Relaxed structures: C2/c Cu6Sn5(100) on Fm-3m Cu(110)

1 cell of Cu6Sn5(100) on 8 of Cu(110), with [010] along [001]; the film is strained by +2.8% and −1.4% in the plane and −0.4% along its normal. The learned potential PET-MAD placed the film on the substrate, for up to three pairs of terminations. DFT then relaxed up to 6 Å on each side of the interface, with the rest of the substrate held and the rest of the film rigid, and the same atoms of each slab alone.

The interface (116 Cu and 30 Sn atoms), relaxed in r2SCAN+rVV10:
146
Lattice="0 7.1388 0 -10.0957 0 0 0 0 40.96" pbc="T T F"
Cu -8.83 1.783 6.81
Cu -6.306 1.783 6.81
Cu -3.782 1.783 6.81
Cu -1.258 1.783 6.81
Cu -8.83 5.352 6.81
Cu -6.306 5.352 6.81
Cu -3.782 5.352 6.81
Cu -1.258 5.352 6.81
Cu -10.092 3.568 7.946
Cu -7.568 3.568 7.946
Cu -5.044 3.568 7.946
Cu -2.52 3.568 7.946
Cu -10.092 7.137 7.946
Cu -7.568 7.137 7.946
Cu -5.044 7.137 7.946
Cu -2.52 7.137 7.946
Cu -8.829 1.785 9.243
Cu -6.305 1.785 9.243
Cu -3.781 1.785 9.243
Cu -1.257 1.785 9.243
Cu -8.829 5.354 9.243
Cu -6.305 5.354 9.243
Cu -3.781 5.354 9.243
Cu -1.257 5.354 9.243
Cu -10.094 0 10.478
Cu -7.57 0 10.478
Cu -5.046 0 10.478
Cu -2.523 0 10.478
Cu -10.094 3.569 10.478
Cu -7.57 3.569 10.478
Cu -5.046 3.569 10.478
Cu -2.523 3.569 10.478
Cu -8.834 1.785 11.716
Cu -6.31 1.785 11.716
Cu -3.786 1.785 11.716
Cu -1.262 1.785 11.716
Cu -8.834 5.354 11.716
Cu -6.31 5.354 11.716
Cu -3.786 5.354 11.716
Cu -1.262 5.354 11.716
Cu -7.571 3.575 12.976
Cu -5.044 3.574 12.979
Cu -2.521 3.572 12.978
Cu 0.001 3.576 12.986
Cu -10.093 7.132 12.985
Cu -7.569 7.135 12.982
Cu -5.048 7.134 12.982
Cu -2.521 7.135 12.973
Cu -8.835 1.79 14.246
Cu -6.312 1.788 14.229
Cu -3.787 1.779 14.243
Cu -1.258 1.785 14.229
Cu -1.252 5.349 14.262
Cu -8.82 5.354 14.268
Cu -6.302 5.357 14.259
Cu -3.773 5.36 14.252
Cu -7.569 0 15.5
Cu -10.088 3.585 15.517
Cu -7.559 3.585 15.5
Cu -5.034 3.59 15.493
Cu -2.52 3.567 15.489
Cu -10.084 7.117 15.506
Cu -5.047 7.129 15.508
Cu -2.507 7.126 15.493
Cu -8.811 1.803 16.739
Cu -6.261 1.812 16.683
Cu -3.772 1.759 16.739
Cu -1.217 1.768 16.68
Cu -3.79 5.357 16.749
Cu -1.253 5.33 16.799
Cu -8.837 5.352 16.799
Cu -6.309 5.377 16.792
Cu -10.094 0.138 18.022
Cu -2.512 0.07 17.993
Cu -7.458 0.221 17.99
Cu -5.02 3.437 18.018
Cu -2.429 3.375 17.975
Cu -7.571 3.516 18.007
Cu -5.019 0.109 18.109
Cu -10.059 3.414 18.109
Cu -1.058 5.246 19.294
Cu -6.148 5.333 19.275
Sn -3.599 5.147 19.385
Cu -3.743 1.779 19.503
Sn -8.66 5.712 19.469
Cu -8.819 1.763 19.56
Sn -1.376 0.48 20.342
Sn -6.38 2.892 20.274
Cu -1.622 3.048 20.302
Cu -6.684 0.351 20.377
Sn -9.567 3.878 21.543
Cu -2.178 5.185 21.584
Cu -7.212 5.259 21.598
Sn -4.678 6.427 21.716
Cu -5.427 1.698 22.411
Cu -0.387 1.603 22.472
Sn -2.948 2.754 22.604
Sn -8.023 0.531 22.665
Sn -5.923 4.071 23.486
Sn -0.876 6.328 23.479
Cu -8.527 5.201 23.698
Cu -3.452 5.185 23.725
Sn -4.387 0.514 24.601
Cu -1.707 1.482 24.649
Cu -6.748 1.817 24.649
Sn -9.449 2.794 24.608
Cu -7.4 4.045 25.745
Cu -9.922 5.221 25.748
Cu -4.876 5.221 25.747
Sn -7.407 6.631 25.747
Sn -2.348 3.81 25.75
Cu -2.351 6.396 25.751
Cu -3.005 1.482 26.846
Cu -8.045 1.82 26.848
Sn -0.304 0.509 26.893
Sn -5.363 2.793 26.896
Cu -6.292 5.243 27.828
Cu -1.238 5.198 27.834
Sn -8.846 4.132 28.044
Sn -3.806 6.315 28.044
Sn -6.784 0.557 28.84
Sn -1.746 2.741 28.839
Cu -4.301 1.633 29.054
Cu -9.351 1.671 29.051
Sn -5.291 4.05 30.011
Cu -2.558 5.004 29.979
Cu -7.601 5.436 29.982
Sn -0.241 6.391 30.017
Cu -8.266 0.542 31.085
Cu -5.672 1.584 31.144
Cu -0.625 1.717 31.143
Cu -3.224 2.758 31.089
Sn -3.174 0.157 31.184
Sn -8.227 3.144 31.183
Cu -3.911 4.956 32.11
Cu -8.954 5.484 32.114
Sn -1.289 4.053 32.401
Sn -6.336 6.386 32.405
Cu -2.054 1.513 33.161
Cu -7.105 1.786 33.158
Sn -9.571 0.863 33.521
Sn -4.522 2.435 33.525
Cu -0.214 5.585 34.148
Sn -7.892 4.17 34.24
Cu -5.258 4.854 34.151
Sn -2.842 6.272 34.241

The strained slab of C2/c Cu6Sn5(100) alone (36 Cu and 30 Sn atoms), relaxed in r2SCAN+rVV10:
66
Lattice="0 7.1388 0 -10.0957 0 0 0 0 28.8" pbc="T T F"
Sn -3.401 4.343 6.863
Sn -8.449 6.112 6.863
Cu -0.784 5.142 7.228
Cu -5.832 5.314 7.228
Sn -1.54 0.362 7.863
Sn -6.587 2.956 7.863
Cu -6.669 0.408 8.157
Cu -9.003 1.478 8.16
Cu -3.954 1.839 8.159
Cu -1.619 2.91 8.156
Sn -9.5 3.988 9.141
Sn -4.452 6.468 9.141
Cu -2.169 5.134 9.262
Cu -7.216 5.322 9.263
Cu -0.464 1.642 10.133
Cu -5.513 1.676 10.131
Sn -8.036 0.505 10.452
Sn -2.987 2.814 10.451
Sn -5.931 4.114 11.14
Sn -0.885 6.341 11.14
Cu -8.544 5.183 11.388
Cu -3.494 5.271 11.391
Sn -4.385 0.521 12.298
Cu -1.705 1.489 12.346
Cu -6.746 1.825 12.346
Sn -9.447 2.801 12.304
Sn -2.346 3.818 13.447
Cu -7.398 4.053 13.442
Cu -9.92 5.229 13.445
Cu -4.874 5.228 13.444
Cu -2.349 6.403 13.448
Sn -7.405 6.639 13.443
Cu -3.003 1.49 14.542
Cu -8.043 1.828 14.545
Sn -0.302 0.516 14.59
Sn -5.362 2.8 14.593
Cu -1.236 5.205 15.53
Cu -6.29 5.251 15.525
Sn -8.844 4.14 15.741
Sn -3.804 6.323 15.741
Sn -6.782 0.565 16.537
Sn -1.744 2.748 16.536
Cu -9.349 1.679 16.748
Cu -4.299 1.641 16.75
Sn -5.289 4.058 17.708
Cu -2.556 5.012 17.675
Cu -7.599 5.444 17.679
Sn -0.24 6.398 17.714
Cu -8.264 0.55 18.782
Cu -5.67 1.591 18.841
Cu -0.623 1.725 18.839
Cu -3.222 2.766 18.785
Sn -3.172 0.165 18.88
Sn -8.225 3.152 18.88
Cu -3.909 4.963 19.806
Cu -8.952 5.492 19.81
Sn -1.288 4.061 20.097
Sn -6.334 6.394 20.102
Cu -2.052 1.521 20.858
Cu -7.103 1.794 20.855
Sn -9.569 0.871 21.218
Sn -4.52 2.443 21.222
Cu -5.256 4.862 21.847
Cu -0.212 5.593 21.845
Sn -7.89 4.178 21.937
Sn -2.84 6.28 21.938

The interface (116 Cu and 30 Sn atoms), relaxed in r2SCAN+rVV10:
146
Lattice="0 7.1388 0 -10.0957 0 0 0 0 40.96" pbc="T T F"
Cu -8.83 1.783 6.763
Cu -6.306 1.783 6.763
Cu -3.782 1.783 6.763
Cu -1.258 1.783 6.763
Cu -8.83 5.352 6.763
Cu -6.306 5.352 6.763
Cu -3.782 5.352 6.763
Cu -1.258 5.352 6.763
Cu -10.092 3.568 7.898
Cu -7.568 3.568 7.898
Cu -5.044 3.568 7.898
Cu -2.52 3.568 7.898
Cu -10.092 7.137 7.898
Cu -7.568 7.137 7.898
Cu -5.044 7.137 7.898
Cu -2.52 7.137 7.898
Cu -8.829 1.785 9.196
Cu -6.305 1.785 9.196
Cu -3.781 1.785 9.196
Cu -1.257 1.785 9.196
Cu -8.829 5.354 9.196
Cu -6.305 5.354 9.196
Cu -3.781 5.354 9.196
Cu -1.257 5.354 9.196
Cu -10.094 0 10.431
Cu -7.57 0 10.431
Cu -5.046 0 10.431
Cu -2.523 0 10.431
Cu -10.094 3.569 10.431
Cu -7.57 3.569 10.431
Cu -5.046 3.569 10.431
Cu -2.523 3.569 10.431
Cu -8.834 1.785 11.669
Cu -6.31 1.785 11.669
Cu -3.786 1.785 11.669
Cu -1.262 1.785 11.669
Cu -8.834 5.354 11.669
Cu -6.31 5.354 11.669
Cu -3.786 5.354 11.669
Cu -1.262 5.354 11.669
Cu -7.572 0.003 12.938
Cu -5.052 0.007 12.925
Cu -2.531 0.009 12.929
Cu -0.003 0.001 12.938
Cu -7.578 3.56 12.932
Cu -5.051 3.568 12.939
Cu -2.525 3.566 12.935
Cu -0.003 3.562 12.924
Cu -8.835 1.764 14.224
Cu -6.308 1.794 14.21
Cu -3.788 1.802 14.222
Cu -1.26 1.776 14.204
Cu -8.845 5.355 14.182
Cu -6.322 5.356 14.196
Cu -3.801 5.355 14.181
Cu -1.274 5.352 14.19
Cu -5.045 0.032 15.435
Cu -2.535 0.02 15.447
Cu -10.09 3.537 15.428
Cu -7.578 0.014 15.463
Cu -7.582 3.547 15.451
Cu -5.066 3.577 15.491
Cu -2.535 3.558 15.455
Cu -0.017 7.129 15.492
Cu -8.794 5.341 16.628
Cu -3.749 5.375 16.627
Cu -6.352 1.791 16.716
Cu -1.306 1.777 16.691
Cu -1.256 5.309 16.657
Cu -6.304 5.398 16.671
Cu -8.866 1.722 16.774
Cu -3.817 1.839 16.772
Cu -0.019 3.623 17.9
Cu -5.062 7.099 17.916
Cu -7.538 3.722 17.958
Cu -2.469 6.963 17.969
Cu -2.514 3.682 18.063
Cu -4.96 3.946 18.094
Cu -10.016 6.726 18.136
Cu -7.556 7.01 18.08
Cu -3.621 1.662 19.227
Cu -8.659 1.85 19.227
Sn -1.063 1.555 19.285
Sn -6.108 2.072 19.337
Cu -6.474 5.322 19.78
Cu -1.421 5.293 19.805
Sn -3.942 5.96 19.933
Sn -8.999 4.628 19.975
Sn -7.61 0.451 21.25
Sn -2.574 2.931 21.341
Cu -4.768 1.478 21.448
Cu -9.806 1.909 21.455
Sn -5.576 3.823 22.343
Cu -0.4 4.153 22.277
Cu -7.915 5.217 22.31
Cu -2.867 5.335 22.28
Cu -5.457 6.377 22.255
Sn -0.515 6.712 22.322
Sn -3.426 0.497 23.491
Cu -6.148 1.464 23.471
Cu -1.092 1.917 23.481
Sn -8.468 2.891 23.492
Cu -4.373 5.244 24.389
Cu -9.428 5.29 24.383
Sn -1.886 4.178 24.6
Sn -6.942 6.362 24.599
Sn -9.92 0.603 25.395
Sn -4.881 2.787 25.394
Cu -7.436 1.679 25.609
Cu -2.391 1.718 25.606
Sn -8.363 4.129 26.544
Cu -5.683 5.097 26.592
Cu -0.628 5.432 26.592
Sn -3.329 6.409 26.55
Sn -6.324 0.287 27.693
Cu -1.28 0.522 27.688
Cu -8.852 1.697 27.69
Cu -3.802 1.698 27.69
Cu -6.327 2.873 27.694
Sn -1.287 3.108 27.689
Sn -4.28 4.124 28.836
Cu -6.981 5.097 28.788
Cu -1.926 5.436 28.791
Sn -9.339 6.408 28.839
Cu -5.181 1.732 29.762
Cu -0.135 1.664 29.759
Sn -2.743 0.581 30.009
Sn -7.79 2.813 30.011
Sn -0.654 4.101 30.706
Sn -5.702 6.43 30.703
Cu -8.268 5.267 30.985
Cu -3.216 5.265 30.987
Cu -6.516 1.587 31.896
Cu -1.472 1.804 31.895
Sn -9.316 0.459 32.038
Sn -4.267 2.935 32.042
Cu -2.035 4.023 32.983
Cu -9.792 5.078 32.995
Cu -4.744 5.453 32.993
Cu -7.082 6.51 32.976
Sn -7.229 3.961 33.175
Sn -2.182 6.573 33.176
Cu -7.888 1.587 33.934
Cu -2.839 1.812 33.942
Sn -5.236 0.755 34.273
Sn -0.191 2.639 34.276

The strained slab of C2/c Cu6Sn5(100) alone (36 Cu and 30 Sn atoms), relaxed in r2SCAN+rVV10:
66
Lattice="0 7.1388 0 -10.0957 0 0 0 0 28.8" pbc="T T F"
Sn -0.861 0.669 6.841
Sn -5.908 2.722 6.844
Cu -3.476 1.396 6.96
Cu -8.523 1.994 6.96
Sn -9.231 4.417 7.531
Sn -4.184 6.112 7.533
Cu -6.638 5.133 7.976
Cu -1.592 5.396 7.976
Sn -7.445 0.521 8.742
Sn -2.398 2.867 8.744
Cu -4.806 1.473 9.018
Cu -9.855 1.918 9.015
Cu -3.083 5.235 9.946
Cu -8.13 5.293 9.945
Sn -5.541 3.798 9.975
Cu -0.434 4.125 10.016
Cu -5.482 6.404 10.02
Sn -0.492 6.733 9.972
Sn -3.445 0.542 11.117
Cu -6.185 1.489 11.115
Cu -1.133 1.901 11.118
Sn -8.495 2.849 11.116
Cu -9.462 5.288 12.045
Cu -4.408 5.242 12.051
Sn -1.92 4.176 12.262
Sn -6.976 6.36 12.261
Sn -9.954 0.601 13.057
Sn -4.915 2.785 13.056
Cu -7.47 1.677 13.271
Cu -2.425 1.716 13.268
Sn -8.397 4.127 14.206
Sn -3.363 6.407 14.212
Cu -5.717 5.095 14.254
Cu -0.662 5.43 14.254
Cu -1.314 0.52 15.35
Sn -6.358 0.285 15.355
Cu -8.886 1.695 15.352
Cu -3.836 1.696 15.352
Cu -6.361 2.87 15.356
Sn -1.321 3.106 15.351
Sn -4.314 4.122 16.498
Cu -7.015 5.095 16.45
Cu -1.96 5.434 16.453
Sn -9.374 6.406 16.501
Cu -5.215 1.73 17.424
Cu -0.169 1.662 17.421
Sn -2.777 0.579 17.671
Sn -7.824 2.811 17.672
Sn -0.689 4.099 18.368
Sn -5.736 6.428 18.365
Cu -8.302 5.265 18.647
Cu -3.251 5.263 18.649
Cu -6.551 1.585 19.557
Cu -1.506 1.802 19.557
Sn -9.35 0.457 19.699
Sn -4.301 2.933 19.703
Cu -2.069 4.021 20.645
Cu -7.116 6.508 20.638
Cu -9.826 5.076 20.656
Cu -4.778 5.451 20.655
Sn -7.263 3.959 20.837
Sn -2.216 6.571 20.838
Cu -7.922 1.585 21.596
Cu -2.873 1.81 21.604
Sn -5.27 0.753 21.935
Sn -0.225 2.637 21.938

The interface (116 Cu and 30 Sn atoms), relaxed in r2SCAN+rVV10:
146
Lattice="0 7.1388 0 -10.0957 0 0 0 0 40.96" pbc="T T F"
Cu -8.83 1.783 6.761
Cu -6.306 1.783 6.761
Cu -3.782 1.783 6.761
Cu -1.258 1.783 6.761
Cu -8.83 5.352 6.761
Cu -6.306 5.352 6.761
Cu -3.782 5.352 6.761
Cu -1.258 5.352 6.761
Cu -10.092 3.568 7.896
Cu -7.568 3.568 7.896
Cu -5.044 3.568 7.896
Cu -2.52 3.568 7.896
Cu -10.092 7.137 7.896
Cu -7.568 7.137 7.896
Cu -5.044 7.137 7.896
Cu -2.52 7.137 7.896
Cu -8.829 1.785 9.194
Cu -6.305 1.785 9.194
Cu -3.781 1.785 9.194
Cu -1.257 1.785 9.194
Cu -8.829 5.354 9.194
Cu -6.305 5.354 9.194
Cu -3.781 5.354 9.194
Cu -1.257 5.354 9.194
Cu -10.094 0 10.429
Cu -7.57 0 10.429
Cu -5.046 0 10.429
Cu -2.523 0 10.429
Cu -10.094 3.569 10.429
Cu -7.57 3.569 10.429
Cu -5.046 3.569 10.429
Cu -2.523 3.569 10.429
Cu -8.834 1.785 11.667
Cu -6.31 1.785 11.667
Cu -3.786 1.785 11.667
Cu -1.262 1.785 11.667
Cu -8.834 5.354 11.667
Cu -6.31 5.354 11.667
Cu -3.786 5.354 11.667
Cu -1.262 5.354 11.667
Cu -7.569 3.574 12.94
Cu -5.046 3.575 12.925
Cu -2.53 3.578 12.932
Cu -0.003 3.574 12.931
Cu -10.094 7.135 12.925
Cu -7.578 7.132 12.932
Cu -5.051 7.135 12.932
Cu -2.521 7.136 12.94
Cu -8.839 1.795 14.189
Cu -6.316 1.782 14.191
Cu -3.791 1.777 14.189
Cu -1.268 1.79 14.192
Cu -8.829 5.34 14.223
Cu -6.305 5.356 14.205
Cu -3.782 5.371 14.224
Cu -1.258 5.355 14.204
Cu -5.042 3.589 15.427
Cu -2.53 3.588 15.444
Cu -10.09 7.123 15.427
Cu -7.578 7.124 15.445
Cu -5.05 0.003 15.466
Cu -2.52 0.001 15.477
Cu -7.568 3.571 15.477
Cu -0.003 3.57 15.464
Cu -8.8 1.768 16.657
Cu -6.303 1.802 16.676
Cu -3.751 1.805 16.656
Cu -1.255 1.77 16.678
Cu -6.336 5.362 16.689
Cu -1.288 5.351 16.689
Cu -8.83 5.303 16.773
Cu -3.783 5.412 16.775
Cu -0.007 0.025 17.882
Cu -5.056 3.549 17.878
Cu -7.551 0.109 17.967
Cu -4.977 0.223 18
Cu -10.025 3.358 17.994
Cu -2.504 3.466 17.964
Cu -2.504 0.177 18.149
Cu -7.551 3.399 18.145
Sn -1.089 5.212 19.296
Cu -3.651 5.283 19.284
Cu -8.698 5.426 19.282
Sn -6.135 5.502 19.295
Sn -9.046 1.461 19.763
Cu -6.483 1.561 19.831
Cu -1.438 2.01 19.824
Sn -4.001 2.138 19.774
Cu -2.567 4.038 21.233
Cu -7.62 6.69 21.223
Sn -7.509 3.952 21.341
Sn -2.461 6.777 21.333
Cu -4.818 5.347 21.505
Cu -9.867 5.379 21.504
Sn -5.479 0.671 22.402
Cu -8.111 1.649 22.381
Cu -3.062 1.937 22.386
Sn -0.431 2.913 22.4
Cu -6.377 5.345 23.39
Cu -1.333 5.381 23.385
Sn -3.843 4.22 23.62
Sn -8.89 6.508 23.616
Sn -1.808 0.7 24.368
Sn -6.865 2.884 24.367
Cu -9.419 1.776 24.581
Cu -4.374 1.814 24.579
Sn -0.251 4.226 25.517
Sn -5.313 6.506 25.523
Cu -7.666 5.194 25.564
Cu -2.612 5.529 25.564
Sn -8.307 0.383 26.665
Cu -3.264 0.618 26.66
Cu -5.786 1.794 26.663
Cu -0.74 1.794 26.662
Cu -8.31 2.969 26.666
Sn -3.271 3.205 26.662
Sn -6.263 4.221 27.808
Cu -8.964 5.194 27.761
Cu -3.909 5.533 27.763
Sn -1.227 6.505 27.811
Cu -7.197 1.771 28.749
Cu -2.156 1.817 28.743
Sn -4.71 0.706 28.96
Sn -9.766 2.889 28.959
Sn -2.639 4.245 29.723
Sn -7.686 6.483 29.721
Cu -0.132 5.307 29.938
Cu -5.178 5.423 29.939
Sn -1.161 0.578 30.915
Cu -8.507 1.67 30.949
Sn -6.214 3.015 30.919
Cu -3.453 1.916 30.953
Cu -4.077 4.199 31.919
Cu -9.125 6.527 31.917
Cu -1.574 5.228 31.96
Cu -6.625 5.498 31.956
Sn -9.269 3.912 32.289
Sn -4.224 6.815 32.288
Cu -9.903 1.465 33.061
Cu -4.858 2.126 33.06
Sn -7.179 0.874 33.326
Sn -2.128 2.714 33.332
Cu -2.98 5.178 33.968
Cu -8.03 5.554 33.965
Sn -5.577 4.5 34.276
Sn -0.531 6.246 34.277

The strained slab of C2/c Cu6Sn5(100) alone (36 Cu and 30 Sn atoms), relaxed in r2SCAN+rVV10:
66
Lattice="0 7.1388 0 -10.0957 0 0 0 0 28.8" pbc="T T F"
Sn -0.934 4.582 6.811
Sn -5.98 6.158 6.813
Cu -3.536 5.177 7.132
Cu -8.583 5.555 7.135
Sn -9.434 0.876 7.689
Sn -4.386 2.72 7.692
Cu -6.692 1.47 8.044
Cu -1.646 2.126 8.043
Sn -7.361 3.917 8.823
Sn -2.317 6.818 8.819
Cu -4.916 5.236 9.14
Cu -9.967 5.502 9.139
Cu -2.445 4.189 9.164
Cu -7.493 6.545 9.165
Cu -8.149 1.675 10.108
Cu -3.099 1.92 10.111
Sn -5.374 0.572 10.191
Sn -0.326 3.024 10.187
Cu -6.375 5.289 11.132
Cu -1.328 5.446 11.129
Sn -3.86 4.248 11.374
Sn -8.909 6.491 11.373
Sn -1.797 0.706 12.103
Sn -6.854 2.889 12.102
Cu -9.409 1.782 12.317
Cu -4.364 1.82 12.314
Sn -0.24 4.232 13.252
Cu -7.656 5.2 13.3
Cu -2.601 5.535 13.3
Sn -5.302 6.512 13.258
Sn -8.297 0.389 14.401
Cu -3.253 0.624 14.396
Cu -5.775 1.8 14.399
Cu -0.729 1.8 14.398
Cu -8.3 2.975 14.402
Sn -3.26 3.21 14.397
Sn -6.253 4.227 15.544
Cu -8.954 5.2 15.496
Cu -3.899 5.538 15.499
Sn -1.217 6.511 15.547
Cu -7.187 1.777 16.484
Cu -2.146 1.823 16.479
Sn -4.699 0.712 16.695
Sn -9.755 2.895 16.695
Sn -2.628 4.251 17.458
Sn -7.675 6.489 17.457
Cu -0.122 5.313 17.674
Cu -5.167 5.429 17.674
Sn -1.15 0.584 18.65
Cu -8.496 1.676 18.684
Cu -3.442 1.922 18.689
Sn -6.203 3.02 18.654
Cu -4.066 4.205 19.655
Cu -1.563 5.234 19.696
Cu -6.614 5.504 19.692
Cu -9.114 6.533 19.653
Sn -9.258 3.918 20.024
Sn -4.213 6.821 20.023
Cu -9.893 1.471 20.797
Cu -4.848 2.132 20.796
Sn -7.169 0.88 21.061
Sn -2.117 2.72 21.067
Cu -2.969 5.184 21.703
Cu -8.019 5.559 21.701
Sn -5.566 4.506 22.011
Sn -0.52 6.252 22.012
